Relaxed point defects in N2Sr2F2KClCa2 (R3m)

Each is one defect in a periodic cell, named by the atoms that it adds and removes. Nearby atoms may have rearranged, and its site needn't be the most stable one. Unless it was free, the lattice is the bulk crystal's, which may come from another functional.

K in place of one Ca atom (Ca13Cl7F14K8N14Sr14, charge -1), relaxed in r2SCAN:
70
Lattice="-7.417 -6.4233 0 1.8542 -9.6349 0 0 -2.1411 15.8772" pbc="T T T"
N -3.563 -12.77 0.079
N -0.144 -6.347 0.082
N 0.002 -0.175 0.078
Sr -5.553 -11.843 1.312
Sr 0.044 -8.542 1.314
Sr -5.613 -5.341 1.315
Sr -1.808 -11.746 1.416
Sr -3.706 -8.575 1.382
Sr -1.917 -5.347 1.414
Sr 0.014 -2.214 1.412
F -5.56 -13.925 3.088
F -3.707 -10.682 3.119
F 0.016 -10.708 3.14
F -5.542 -7.51 3.116
F -1.88 -7.508 3.121
F -3.705 -4.267 3.143
F -0.008 -4.295 3.14
K -5.545 -16.059 4.637
K -3.719 -12.841 4.636
K -0.003 -6.442 4.634
K -5.561 -9.644 4.659
K -1.848 -9.635 4.658
K -3.717 -6.418 4.656
K -1.848 -3.211 4.677
Cl -3.715 -14.981 6.773
Cl -5.574 -11.787 6.766
Cl -1.862 -11.779 6.773
Cl -3.707 -8.561 6.774
Cl 0.011 -8.572 6.77
Cl -1.847 -5.36 6.773
Cl 0.003 -2.13 6.777
Ca -5.568 -13.915 8.81
Ca -1.855 -13.919 8.801
Ca -3.713 -10.707 8.793
Ca 0.003 -10.706 8.813
Ca -5.56 -7.491 8.809
Ca -1.848 -7.494 8.801
Ca 0.003 -4.277 8.8
N -5.561 -16.056 10.028
N -3.72 -12.853 9.982
N -5.565 -9.621 9.99
N -1.849 -9.64 9.98
N -3.706 -6.416 9.995
N -0.01 -6.418 9.999
N -1.85 -3.22 9.997
Sr -3.702 -14.985 11.413
Sr -5.562 -11.767 11.402
Sr -1.867 -11.784 11.399
Sr -3.697 -8.57 11.401
Sr -0.007 -8.563 11.408
Sr -1.857 -5.356 11.41
Sr -0.002 -2.147 11.409
F -5.558 -13.735 12.988
F -0.181 -10.78 12.993
F -3.711 -10.705 13.047
F -5.388 -7.578 12.993
F -1.883 -13.936 13.06
F -1.817 -7.498 13.059
F -0.018 -4.242 13.057
K -5.563 -16.067 14.33
Ca -3.67 -12.859 14.689
Ca 0.034 -12.869 14.697
Ca -5.577 -9.678 14.69
Ca -1.866 -9.616 14.689
Ca -0.025 -6.454 14.697
Ca -3.717 -6.41 14.694
N -5.539 -11.815 15.872
N -1.836 -11.749 15.873
N -3.749 -8.579 15.872
N -1.855 -5.363 15.856

Sr in place of one F atom (Ca14Cl7F13K7N14Sr15, charge +1), relaxed in r2SCAN:
70
Lattice="-7.417 -6.4233 0 1.8542 -9.6349 0 0 -2.1411 15.8772" pbc="T T T"
N -3.767 -12.891 0.038
N -5.497 -9.659 0.034
N -1.767 -9.538 0.049
N -7.385 -6.552 0.046
N -3.715 -6.428 0.045
N -0.021 -6.348 0.042
N -1.992 -3.18 0.041
Sr -1.904 -11.746 1.412
Sr -3.67 -8.545 1.439
Sr 0.043 -8.537 1.41
Sr -5.568 -5.395 1.435
Sr -1.899 -5.328 1.437
Sr -0.004 -2.194 1.414
Sr -5.571 -11.773 1.692
F -0.002 -10.707 3.031
F -5.565 -7.513 3.048
F -5.556 -13.901 3.096
F -3.731 -10.707 3.093
F -1.836 -7.484 3.05
F -3.73 -4.266 3.05
F 0.005 -4.292 3.096
K -5.57 -16.074 4.643
K -1.847 -9.634 4.637
K -3.707 -6.423 4.634
K -1.865 -3.198 4.648
K -3.679 -12.865 4.699
K -5.563 -9.595 4.698
K -0.03 -6.438 4.698
Cl -3.706 -15.015 6.706
Cl -5.562 -11.767 6.701
Cl -1.85 -11.755 6.716
Cl -3.688 -8.552 6.718
Cl -0.003 -8.578 6.713
Cl -1.876 -5.345 6.709
Cl -0.012 -2.139 6.718
Ca -5.561 -13.914 8.652
Ca -1.845 -13.911 8.68
Ca -3.701 -10.692 8.704
Ca -0.005 -10.711 8.687
Ca -5.555 -7.503 8.708
Ca -1.862 -7.491 8.71
Ca -0.008 -4.272 8.679
N -5.566 -16.061 9.866
N -3.7 -12.843 9.863
N -5.562 -9.63 9.915
N -1.86 -9.637 9.922
N -3.703 -6.425 9.922
N 0 -6.411 9.861
N -1.856 -3.212 9.884
Sr -3.737 -14.956 11.215
Sr -5.573 -11.808 11.214
Sr 0.034 -8.55 11.213
Sr -1.838 -11.77 11.264
Sr -3.71 -8.562 11.315
Sr -1.866 -5.338 11.267
Sr -0.009 -2.157 11.262
F -1.686 -13.708 13.137
F 0.091 -10.954 13.144
F -0.265 -4.231 13.141
F -3.411 -10.558 13.184
F -5.581 -7.835 13.175
F -2.125 -7.302 13.183
Ca -5.497 -16.663 14.484
Ca -3.224 -12.505 14.491
Ca -0.536 -6.162 14.5
Ca -0.006 -12.843 14.672
Ca -5.462 -9.741 14.678
Ca -1.813 -9.496 14.683
Ca -3.842 -6.453 14.682
Sr -5.569 -13.925 14.78

Sr in place of one F atom (Ca14Cl7F13K7N14Sr15, charge +3), relaxed in r2SCAN:
70
Lattice="-7.417 -6.4233 0 1.8542 -9.6349 0 0 -2.1411 15.8772" pbc="T T T"
N -3.711 -6.427 0.02
N -1.751 -9.538 0.089
N -7.387 -6.57 0.088
N -2.006 -3.172 0.082
Sr -5.559 -11.771 1.429
Sr -1.908 -11.751 1.444
Sr -3.691 -8.538 1.425
Sr 0.035 -8.533 1.438
Sr -5.548 -5.389 1.424
Sr -1.892 -5.352 1.426
Sr 0 -2.189 1.448
F -5.536 -13.873 2.986
F -3.762 -10.703 2.995
F 0 -10.703 2.994
F -5.562 -7.522 2.998
F -1.836 -7.474 2.998
F -3.74 -4.271 2.996
F 0.026 -4.329 2.986
K -5.562 -16.051 4.68
K -3.72 -12.844 4.705
K -5.565 -9.655 4.707
K -1.852 -9.623 4.676
K -3.721 -6.417 4.687
K 0.016 -6.425 4.704
K -1.854 -3.213 4.666
Cl -3.72 -14.989 6.781
Cl -5.558 -11.783 6.798
Cl -1.853 -11.764 6.752
Cl -3.705 -8.563 6.769
Cl 0 -8.562 6.773
Cl -1.857 -5.352 6.757
Cl -0.002 -2.134 6.753
Ca -1.842 -13.902 8.704
Ca -3.692 -10.699 8.725
Ca 0.007 -10.715 8.707
Ca -5.568 -7.505 8.725
Ca -1.86 -7.482 8.721
Ca -0.016 -4.271 8.708
Ca -5.564 -13.917 8.786
N -1.858 -3.207 9.91
N -5.567 -16.048 10.024
N -3.709 -12.847 10.015
N -5.557 -9.638 9.955
N -1.855 -9.618 9.951
N -3.719 -6.424 9.953
N 0 -6.418 10.021
Sr -3.628 -15.027 11.277
Sr -1.83 -11.785 11.307
Sr -5.559 -11.686 11.275
Sr -3.71 -8.563 11.331
Sr -0.084 -8.608 11.278
Sr -1.857 -5.317 11.312
Sr -0.027 -2.155 11.307
F -1.745 -13.742 13.154
F 0.087 -10.881 13.159
F -3.495 -10.619 13.169
F -5.595 -7.727 13.166
F -2.026 -7.352 13.172
F -0.206 -4.255 13.158
Sr -5.575 -13.932 14.283
Ca -5.524 -16.666 14.588
Ca -3.22 -12.521 14.591
Ca -5.476 -9.731 14.64
Ca -1.811 -9.512 14.643
Ca -3.829 -6.451 14.638
Ca -0.525 -6.138 14.595
Ca -0.008 -12.845 14.686
N -3.852 -14.972 15.626
N -5.512 -11.912 15.624
N 0.083 -8.444 15.647

Sr in place of one F atom (Ca14Cl7F13K7N14Sr15, charge -1, atomic moments summing to 1 μB), relaxed in r2SCAN:
70
Lattice="-7.417 -6.4233 0 1.8542 -9.6349 0 0 -2.1411 15.8772" pbc="T T T"
N -3.766 -12.883 0.01
Sr -5.592 -11.474 1.162
Sr -0.171 -8.698 1.202
Sr -5.389 -5.513 1.198
Sr -1.889 -11.841 1.346
Sr -3.7 -8.569 1.256
Sr -0.047 -2.055 1.342
Sr -1.807 -5.353 1.353
Sr -5.532 -13.795 2.914
F -3.453 -10.527 2.92
F -5.488 -7.89 2.908
F -2.193 -7.358 2.919
F -0.122 -4.126 2.936
F -0.138 -10.972 2.96
F -3.467 -4.247 2.962
K -5.462 -9.857 4.608
K -1.711 -9.445 4.565
K -3.959 -6.401 4.582
K -1.834 -3.224 4.704
K -5.58 -16.382 4.874
K -3.373 -12.684 4.884
K -0.302 -6.239 4.883
Cl -3.697 -8.566 6.782
Cl -3.729 -14.979 6.928
Cl -5.548 -11.785 6.95
Cl -1.709 -11.634 6.923
Cl 0.02 -8.535 6.916
Cl -2.041 -5.303 6.928
Cl 0.051 -2.32 6.919
Ca -5.558 -13.908 8.837
Ca -3.708 -10.692 8.843
Ca -5.551 -7.502 8.835
Ca -1.857 -7.503 8.839
Ca -1.877 -13.895 8.871
Ca 0.034 -10.692 8.864
Ca 0.004 -4.303 8.877
N -5.553 -16.063 10.05
N -3.708 -12.833 10.07
N -5.555 -9.632 10.085
N -1.853 -9.628 10.062
N -3.715 -6.431 10.054
N -0.006 -6.424 10.066
N -1.852 -3.207 10.085
Sr -3.715 -14.998 11.421
Sr -5.56 -11.781 11.433
Sr -1.853 -11.763 11.433
Sr -3.701 -8.563 11.431
Sr 0.012 -8.562 11.423
Sr -1.867 -5.361 11.414
Sr 0.006 -2.131 11.442
F -3.694 -10.719 13.032
F -0.036 -4.295 13.047
F -5.541 -13.95 13.064
F -1.899 -13.967 13.078
F -0.024 -10.66 13.056
F -5.544 -7.458 13.063
F -1.806 -7.494 13.069
Ca -3.688 -12.849 14.531
Ca -5.582 -9.643 14.511
Ca -1.845 -9.625 14.542
Ca -0.012 -12.896 14.552
Ca -3.677 -6.42 14.583
Ca -0.059 -6.383 14.552
Ca -5.567 -16.052 14.665
N -5.582 -11.712 15.634
N -1.892 -11.827 15.68
N -3.653 -8.587 15.676
N -1.854 -5.363 15.732
N -0.012 -2.145 15.726
N 0.037 -8.578 15.864

Sr in place of one F atom (Ca14Cl7F13K7N14Sr15, charge -3), relaxed in r2SCAN:
70
Lattice="-7.417 -6.4233 0 1.8542 -9.6349 0 0 -2.1411 15.8772" pbc="T T T"
Sr -5.581 -11.642 1.229
Sr -3.717 -8.561 1.287
Sr -0.125 -8.61 1.28
Sr -5.438 -5.399 1.267
Sr -0.038 -2.054 1.337
Sr -1.914 -11.844 1.361
Sr -1.769 -5.369 1.351
F -2.22 -7.364 2.948
F -0.143 -10.976 2.983
F -3.411 -10.452 2.964
F -5.512 -7.869 2.959
F -3.375 -4.275 3.001
F -0.135 -4.02 2.992
Sr -5.558 -13.892 3.167
K -5.454 -9.876 4.602
K -1.688 -9.429 4.593
K -3.95 -6.387 4.603
K -1.837 -3.202 4.741
K -5.532 -16.473 4.783
K -3.34 -12.654 4.773
K -0.343 -6.205 4.784
Cl -3.702 -8.568 6.815
Cl 0.042 -8.546 6.943
Cl -2.014 -5.315 6.948
Cl -3.729 -14.983 6.963
Cl -5.554 -11.79 6.968
Cl -1.735 -11.658 6.95
Cl 0.045 -2.297 6.96
Ca -5.56 -13.917 8.872
Ca -1.881 -13.907 8.891
Ca -3.715 -10.7 8.863
Ca 0.026 -10.692 8.897
Ca -5.554 -7.494 8.869
Ca -1.852 -7.51 8.862
Ca 0.002 -4.31 8.894
N -5.557 -16.07 10.1
N -3.711 -12.839 10.082
N -5.558 -9.632 10.086
N -1.856 -9.63 10.078
N -3.714 -6.432 10.074
N -0.012 -6.432 10.082
N -1.855 -3.213 10.089
Sr -3.708 -14.997 11.476
Sr -5.562 -11.777 11.465
Sr -1.856 -11.772 11.459
Sr -3.708 -8.567 11.461
Sr 0.001 -8.563 11.477
Sr -1.866 -5.359 11.454
Sr 0.001 -2.154 11.484
F -5.548 -13.882 13.001
F -1.847 -13.914 13.025
F -3.702 -10.712 13.016
F -0.046 -10.715 13.018
F -5.541 -7.517 13.017
F -1.869 -7.476 13.024
F -0.02 -4.326 13.013
Ca -5.568 -16.077 14.626
Ca -3.703 -12.863 14.582
Ca -0.023 -12.868 14.61
Ca -5.58 -9.631 14.587
Ca -1.851 -9.637 14.589
Ca -3.68 -6.429 14.61
Ca -0.029 -6.394 14.599
N -3.73 -15.005 15.714
N -1.885 -11.819 15.725
N -5.581 -11.746 15.706
N -3.671 -8.576 15.718
N 0.007 -8.569 15.695
N -0.01 -2.15 15.688
N -1.865 -5.36 15.751

Sr in place of one F atom (Ca14Cl7F13K7N14Sr15, charge +2, atomic moments summing to 0.3 μB), relaxed in r2SCAN:
70
Lattice="-7.417 -6.4233 0 1.8542 -9.6349 0 0 -2.1411 15.8772" pbc="T T T"
N -3.714 -6.424 0.034
N -1.753 -9.537 0.062
N -7.388 -6.565 0.06
N -2.005 -3.172 0.053
Sr -1.914 -11.751 1.424
Sr -3.683 -8.543 1.432
Sr 0.042 -8.524 1.419
Sr -5.563 -5.386 1.434
Sr -1.89 -5.338 1.436
Sr 0.005 -2.196 1.424
Sr -5.568 -11.775 1.606
F 0 -10.705 3.004
F -5.565 -7.52 3.024
F -1.837 -7.479 3.025
F -3.735 -4.267 3.025
F -5.548 -13.888 3.051
F -3.745 -10.706 3.054
F 0.018 -4.305 3.055
K -1.848 -9.631 4.649
K -5.569 -16.066 4.653
K -3.692 -12.858 4.703
K -5.564 -9.616 4.706
K -3.714 -6.422 4.657
K -0.016 -6.435 4.7
K -1.86 -3.201 4.653
Cl -3.711 -15.006 6.733
Cl -5.561 -11.775 6.736
Cl -1.851 -11.763 6.729
Cl -3.694 -8.555 6.734
Cl -0.003 -8.572 6.733
Cl -1.87 -5.348 6.725
Cl -0.009 -2.136 6.729
Ca -5.563 -13.918 8.698
Ca -1.844 -13.909 8.691
Ca -3.699 -10.694 8.708
Ca 0.003 -10.709 8.694
Ca -5.561 -7.504 8.708
Ca -1.861 -7.489 8.712
Ca -0.01 -4.275 8.69
N -5.562 -16.058 9.927
N -3.704 -12.842 9.918
N -5.56 -9.631 9.933
N -1.858 -9.631 9.935
N -3.712 -6.427 9.932
N -0.003 -6.415 9.921
N -1.855 -3.21 9.898
Sr -3.689 -14.982 11.238
Sr -5.57 -11.759 11.234
Sr -0.012 -8.576 11.237
Sr -1.833 -11.777 11.275
Sr -3.709 -8.562 11.315
Sr -1.867 -5.33 11.276
Sr -0.016 -2.157 11.273
F -1.735 -13.725 13.147
F -0.221 -4.259 13.149
F 0.095 -10.898 13.153
F -3.486 -10.592 13.182
F -5.579 -7.756 13.176
F -2.048 -7.354 13.187
Ca -5.501 -16.675 14.534
Ca -3.219 -12.495 14.542
Sr -5.569 -13.933 14.616
Ca -0.539 -6.15 14.551
Ca -0.008 -12.843 14.669
Ca -5.462 -9.732 14.663
Ca -1.823 -9.496 14.665
Ca -3.834 -6.457 14.66
N -3.797 -15.019 15.811
N -5.497 -11.84 15.805
N 0.008 -8.468 15.822

Sr in place of one F atom (Ca14Cl7F13K7N14Sr15, charge -2, atomic moments summing to 1.4 μB), relaxed in r2SCAN:
70
Lattice="-7.417 -6.4233 0 1.8542 -9.6349 0 0 -2.1411 15.8772" pbc="T T T"
Sr -5.563 -11.624 1.191
Sr -0.137 -8.645 1.195
Sr -5.431 -5.413 1.209
Sr -3.713 -8.562 1.278
Sr -1.811 -5.354 1.348
Sr -0.029 -2.106 1.342
Sr -1.89 -11.823 1.353
F -3.414 -10.462 2.943
F -5.515 -7.867 2.937
F -2.205 -7.358 2.936
F -0.091 -10.947 2.955
F -3.426 -4.25 2.97
F -0.152 -4.088 2.959
Sr -5.564 -13.909 3.077
K -5.469 -9.873 4.587
K -1.683 -9.443 4.585
K -3.955 -6.382 4.588
K -1.844 -3.206 4.719
K -5.568 -16.372 4.896
K -3.431 -12.719 4.894
K -0.265 -6.247 4.898
Cl -3.705 -8.567 6.796
Cl -1.728 -11.652 6.945
Cl -2.03 -5.305 6.944
Cl 0.05 -2.312 6.942
Cl -3.713 -15 6.989
Cl -5.547 -11.775 6.98
Cl -0.002 -8.56 6.984
Ca -5.566 -13.914 8.866
Ca -1.876 -13.897 8.898
Ca -3.71 -10.694 8.867
Ca 0.029 -10.695 8.899
Ca -5.552 -7.506 8.863
Ca -1.861 -7.505 8.864
Ca 0.001 -4.309 8.892
N -5.548 -16.064 10.088
N -3.71 -12.838 10.091
N -5.56 -9.635 10.097
N -1.861 -9.631 10.092
N -3.716 -6.43 10.084
N -0.013 -6.426 10.09
N -1.849 -3.214 10.103
Sr -3.712 -14.997 11.466
Sr -5.559 -11.786 11.459
Sr -1.847 -11.77 11.465
Sr -3.713 -8.561 11.463
Sr 0.006 -8.566 11.456
Sr -1.868 -5.361 11.453
Sr 0.004 -2.138 11.471
F -5.559 -13.919 13.035
F -1.846 -13.924 13.05
F -3.709 -10.707 13.035
F -0.009 -10.69 13.041
F -5.564 -7.501 13.042
F -1.842 -7.483 13.049
F -0.017 -4.301 13.047
Ca -3.694 -12.853 14.554
Ca -0.009 -12.889 14.584
Ca -5.575 -9.644 14.561
Ca -1.857 -9.618 14.561
Ca -3.675 -6.414 14.58
Ca -0.036 -6.398 14.585
Ca -5.564 -16.063 14.667
N -3.685 -14.979 15.723
N -1.885 -11.808 15.692
N -5.576 -11.742 15.691
N -3.673 -8.573 15.695
N -0.016 -8.555 15.746
N -1.858 -5.358 15.737
N -0.004 -2.17 15.736

Sr in place of one Cl atom (Ca14Cl6F14K7N14Sr15, charge +1), loosely relaxed in r2SCAN:
70
Lattice="-7.417 -6.4233 0 1.8542 -9.6349 0 0 -2.1411 15.8772" pbc="T T T"
N -5.563 -9.644 0.03
Sr -1.851 -11.784 1.324
Sr -3.66 -8.558 1.325
Sr -0.01 -8.571 1.348
Sr -5.568 -5.355 1.348
Sr -1.855 -5.351 1.344
Sr -0.041 -2.133 1.342
Sr -5.562 -11.828 1.373
F -3.569 -10.712 2.929
F -0.127 -4.285 2.942
F -5.587 -13.957 2.956
F -1.903 -7.546 3.035
F -5.583 -7.275 3.028
F -3.656 -4.265 2.993
F 0.018 -10.72 3.052
K -5.552 -9.544 4.103
K -3.689 -12.903 4.618
K -3.687 -6.346 4.617
K -5.595 -15.953 4.668
K -1.83 -9.697 4.661
K -0.035 -6.493 4.655
K -1.862 -3.243 4.651
Cl -3.648 -8.474 6.721
Cl -0.046 -2.059 6.745
Cl -3.693 -15.022 6.85
Cl -1.814 -11.806 6.885
Cl -0.044 -8.624 6.902
Cl -1.884 -5.359 6.875
Sr -5.546 -10.452 7.24
Ca -5.543 -7.416 8.843
Ca -5.573 -13.979 8.859
Ca -1.9 -13.978 8.913
Ca 0.037 -10.723 8.927
Ca -1.843 -7.545 8.905
Ca -3.337 -10.847 9.038
Ca -0.364 -4.404 9.029
N -5.557 -9.792 9.625
N -5.536 -16.102 10.08
N -3.676 -12.894 10.119
N -3.718 -6.473 10.109
N -0.056 -6.467 10.11
N -1.792 -9.675 10.194
N -1.914 -3.242 10.198
Sr -5.569 -11.798 11.367
Sr -3.721 -8.608 11.441
Sr 0.023 -2.177 11.447
Sr -3.728 -15.013 11.527
Sr 0.037 -8.589 11.533
Sr -1.811 -11.84 11.646
Sr -1.916 -5.45 11.608
F -3.841 -10.69 13.033
F -5.568 -7.603 13.028
F 0.097 -4.282 13.034
F -1.886 -13.982 13.089
F -5.557 -13.842 13.073
F 0.129 -10.764 13.054
F -1.929 -7.601 13.052
Ca 0.022 -12.841 14.643
Ca -5.57 -16.1 14.664
Ca -3.745 -12.864 14.66
Ca -5.56 -9.659 14.663
Ca -1.867 -9.602 14.656
Ca -3.714 -6.442 14.652
Ca 0.052 -6.42 14.68
N -3.713 -14.994 15.802
N -1.851 -11.778 15.761
N -3.711 -8.569 15.817
N 0.004 -8.577 15.802
N -1.843 -5.36 15.773
N -0.008 -2.151 15.829

Sr in place of one Cl atom (Ca14Cl6F14K7N14Sr15, charge +3), relaxed in r2SCAN:
70
Lattice="-7.417 -6.4233 0 1.8542 -9.6349 0 0 -2.1411 15.8772" pbc="T T T"
Sr -5.565 -11.779 1.348
Sr -1.849 -11.769 1.342
Sr 0.004 -8.573 1.33
Sr -5.556 -5.367 1.345
Sr -1.856 -5.35 1.344
Sr -0.005 -2.13 1.346
Sr -3.693 -8.562 1.351
F 0.002 -10.694 3.026
F -5.552 -7.462 3.041
F -1.872 -7.5 3.033
F -3.683 -4.301 3.034
F -5.568 -13.912 3.075
F -3.705 -10.706 3.084
F 0.008 -4.283 3.084
K -3.656 -12.876 4.507
K -5.561 -9.57 4.516
K -0.051 -6.453 4.515
K -5.57 -16.089 4.596
K -1.811 -9.622 4.597
K -3.7 -6.418 4.635
K -1.878 -3.179 4.592
Cl -3.774 -14.93 6.739
Cl -3.715 -8.642 6.743
Cl -1.762 -5.316 6.747
Cl -1.932 -11.752 6.767
Cl 0.064 -8.498 6.771
Cl 0.023 -2.206 6.77
Sr -5.57 -11.794 8.173
Ca -1.963 -13.909 8.77
Ca -5.509 -7.603 8.775
Ca -1.784 -7.395 8.774
Ca -5.546 -14.427 8.878
Ca -0.002 -10.704 8.898
Ca -3.287 -10.452 8.879
Ca -0.422 -4.026 8.88
N -3.857 -12.795 9.723
N -5.53 -9.796 9.736
N 0.126 -6.321 9.737
N -3.709 -6.427 9.984
N -5.529 -16.231 10.113
N -1.725 -9.525 10.113
N -2.014 -3.157 10.11
Sr -5.561 -11.779 11.375
Sr -1.902 -5.362 11.448
Sr -3.67 -15.028 11.453
Sr -1.887 -11.754 11.527
Sr 0.038 -8.553 11.53
Sr -3.689 -8.518 11.457
Sr -0.001 -2.181 11.538
F -5.478 -13.865 12.945
F -3.798 -10.673 12.945
F 0.012 -4.379 12.945
F -1.876 -13.922 12.955
F -0.002 -10.71 12.976
F -5.546 -7.504 12.954
F -1.838 -7.469 12.955
Ca -5.548 -16.059 14.67
Ca -3.736 -12.859 14.668
Ca -0.003 -12.848 14.664
Ca -5.532 -9.656 14.663
Ca -1.847 -9.625 14.666
Ca -3.704 -6.422 14.67
Ca 0.006 -6.394 14.667
N -3.704 -14.99 15.825
N -5.561 -11.773 15.845
N -1.857 -11.774 15.793
N -7.41 -8.567 15.792
N -3.701 -8.562 15.81
N 0.007 -8.561 15.802
N -1.853 -5.349 15.815

Sr in place of one Cl atom (Ca14Cl6F14K7N14Sr15, charge -1, atomic moments summing to 0.8 μB), relaxed in r2SCAN:
70
Lattice="-7.417 -6.4233 0 1.8542 -9.6349 0 0 -2.1411 15.8772" pbc="T T T"
N -3.73 -12.83 0.042
Sr -5.666 -11.708 1.334
Sr -1.817 -11.704 1.311
Sr -0.051 -8.566 1.285
Sr -3.734 -8.512 1.301
Sr -5.591 -5.439 1.261
Sr -1.869 -5.349 1.276
Sr -0.052 -2.11 1.346
F -5.778 -14.195 2.811
F -3.656 -10.441 2.769
F -3.537 -4.539 2.837
F -1.931 -7.513 2.933
F -0.163 -4.198 2.902
F 0.01 -10.675 2.98
F -5.589 -7.423 2.963
K -3.75 -12.886 3.457
K -5.683 -9.567 4.618
K -0.148 -6.411 4.606
K -5.6 -16.007 4.701
K -1.897 -9.692 4.681
K -3.745 -6.41 4.707
K -1.968 -3.222 4.746
Sr -4.269 -12.42 6.639
Cl -3.724 -8.628 6.915
Cl 0.012 -8.508 6.928
Cl -1.891 -5.382 6.926
Cl -0.011 -2.107 6.933
Cl -3.725 -15.152 7.001
Cl -1.652 -11.628 7.149
Ca -1.786 -13.926 8.926
Ca 0.045 -4.303 8.89
Ca -5.684 -13.991 9.04
Ca 0.049 -10.682 9.009
Ca -5.561 -7.524 8.973
Ca -1.854 -7.481 8.952
Ca -3.666 -10.547 9.082
N -3.718 -12.832 9.976
N -3.707 -6.417 10.148
N -5.574 -16.053 10.208
N -5.555 -9.584 10.233
N -0.036 -6.445 10.2
N -1.829 -3.204 10.171
N -1.852 -9.589 10.25
Sr -3.699 -14.958 11.481
Sr -5.558 -11.777 11.479
Sr -1.864 -11.794 11.504
Sr -1.85 -5.337 11.526
Sr -0.014 -8.561 11.616
Sr -3.719 -8.498 11.611
Sr 0 -2.141 11.574
F -5.469 -13.882 13.12
F -1.937 -13.903 13.109
F -3.737 -10.785 13.096
F -0.055 -10.737 13.107
F -1.853 -7.43 13.125
F -5.579 -7.346 13.128
F 0.026 -4.315 13.101
Ca -0.02 -12.814 14.596
Ca -5.6 -9.675 14.591
Ca -1.874 -9.636 14.592
Ca -3.742 -6.381 14.647
Ca -0.041 -6.382 14.614
Ca -5.553 -16.025 14.656
Ca -3.75 -12.836 14.666
N -3.74 -8.555 15.693
N -0.014 -8.552 15.744
N -0.02 -2.148 15.73
N -1.881 -11.764 15.751
N -5.617 -11.75 15.806
N -1.868 -5.312 15.766

Sr in place of one Cl atom (Ca14Cl6F14K7N14Sr15, charge +2, atomic moments summing to 0.4 μB), relaxed in r2SCAN:
70
Lattice="-7.417 -6.4233 0 1.8542 -9.6349 0 0 -2.1411 15.8772" pbc="T T T"
Sr -1.854 -11.77 1.349
Sr 0.007 -8.568 1.342
Sr -5.559 -5.359 1.35
Sr -1.852 -5.342 1.349
Sr -5.563 -11.778 1.363
Sr -3.694 -8.567 1.357
Sr -0.005 -2.133 1.355
F -5.564 -13.959 2.989
F -3.664 -10.686 2.995
F 0 -10.695 3.035
F -5.561 -7.457 3.028
F -1.87 -7.507 3.024
F -3.673 -4.291 3.026
F -0.03 -4.262 2.993
K -5.568 -16.058 4.614
K -3.691 -12.856 4.561
K -5.557 -9.62 4.564
K -1.846 -9.639 4.617
K -3.7 -6.418 4.618
K -0.004 -6.43 4.56
K -1.841 -3.197 4.612
Cl -3.734 -15.001 6.782
Cl -1.849 -11.759 6.809
Cl -3.678 -8.581 6.781
Cl 0.025 -8.555 6.81
Cl -1.836 -5.318 6.782
Cl -0.004 -2.145 6.81
Sr -5.579 -11.793 8.078
Ca -1.962 -13.911 8.775
Ca -5.508 -7.602 8.775
Ca -1.788 -7.399 8.775
Ca -5.543 -14.413 8.862
Ca -0.002 -10.702 8.896
Ca -3.3 -10.462 8.856
Ca -0.419 -4.032 8.86
N -3.844 -12.806 9.731
N -5.531 -9.778 9.746
N 0.104 -6.327 9.75
N -3.711 -6.428 10.015
N -5.538 -16.207 10.121
N -1.743 -9.547 10.118
N -1.988 -3.159 10.118
Sr -5.561 -11.779 11.333
Sr -1.897 -5.363 11.445
Sr -3.674 -15.022 11.45
Sr -1.889 -11.763 11.511
Sr -3.693 -8.526 11.45
Sr 0.031 -8.547 11.512
Sr 0.003 -2.178 11.523
F -3.796 -10.683 12.95
F 0.022 -4.374 12.947
F -5.492 -13.863 12.95
F -1.877 -13.921 12.96
F -0.004 -10.707 12.974
F -5.549 -7.506 12.958
F -1.839 -7.474 12.959
Ca -5.552 -16.059 14.669
Ca -3.739 -12.852 14.663
Ca -0.003 -12.841 14.662
Ca -5.533 -9.656 14.656
Ca -1.846 -9.624 14.665
Ca -3.703 -6.422 14.667
Ca 0.011 -6.392 14.663
N -3.705 -14.987 15.815
N -5.563 -11.771 15.843
N -1.854 -11.773 15.792
N -7.409 -8.567 15.791
N -3.701 -8.563 15.808
N 0.007 -8.56 15.802
N -1.853 -5.344 15.806

Sr in place of one Cl atom (Ca14Cl6F14K7N14Sr15, charge -2, atomic moments summing to 1.4 μB), relaxed in r2SCAN:
70
Lattice="-7.417 -6.4233 0 1.8542 -9.6349 0 0 -2.1411 15.8772" pbc="T T T"
N 0.032 -6.407 0.047
Sr -5.448 -11.705 1.342
Sr -1.821 -11.746 1.333
Sr 0.039 -8.644 1.299
Sr -3.696 -8.548 1.288
Sr -5.499 -5.36 1.283
Sr -1.9 -5.27 1.294
Sr 0.039 -2.075 1.279
F -5.367 -14.112 2.672
F -0.025 -3.989 2.696
F -2.09 -7.591 2.795
F 0.042 -10.744 2.937
F -3.534 -10.592 2.888
F -5.525 -7.414 2.919
F -3.697 -4.25 2.907
K 0.02 -6.403 3.389
K -5.461 -9.509 4.629
K -5.544 -16.002 4.689
K -3.571 -12.8 4.664
K -3.58 -6.368 4.73
K -1.763 -3.219 4.689
K -1.76 -9.545 4.754
Sr 0.55 -6.104 6.333
Cl -3.72 -14.973 6.959
Cl -1.787 -11.78 6.958
Cl -3.687 -8.527 6.96
Cl 0.038 -2.157 6.956
Cl 0.018 -8.734 7.19
Cl -1.993 -5.267 7.194
Ca -3.775 -10.751 8.883
Ca -5.502 -13.969 9.041
Ca -1.894 -13.901 9.01
Ca -0.011 -10.763 8.994
Ca -5.56 -7.503 8.953
Ca -1.895 -7.528 8.966
Ca -0.001 -4.212 9.046
N -0.018 -6.436 10.125
N -5.544 -16.091 10.205
N -3.699 -12.874 10.232
N -1.88 -9.658 10.164
N -5.578 -9.606 10.215
N -3.725 -6.434 10.19
N -1.855 -3.197 10.244
Sr -5.569 -11.782 11.519
Sr -3.709 -8.59 11.531
Sr -0.012 -8.576 11.507
Sr -1.857 -5.369 11.536
Sr -3.698 -15.022 11.578
Sr -1.881 -11.761 11.557
Sr 0.006 -2.119 11.604
F -5.622 -13.934 13.137
F -1.833 -13.934 13.126
F -3.728 -10.715 13.117
F -0.017 -10.605 13.14
F -5.521 -7.474 13.135
F -1.774 -7.501 13.131
F 0.009 -4.338 13.115
Ca 0.011 -12.859 14.581
Ca -3.667 -12.82 14.609
Ca -5.525 -9.62 14.587
Ca -3.694 -6.386 14.599
Ca -5.555 -16.014 14.656
Ca -1.793 -9.602 14.651
Ca 0.03 -6.42 14.652
N -5.534 -11.766 15.749
N -1.817 -11.773 15.747
N -7.402 -8.543 15.696
N -3.667 -8.544 15.719
N -3.671 -14.948 15.771
N -1.846 -5.322 15.757
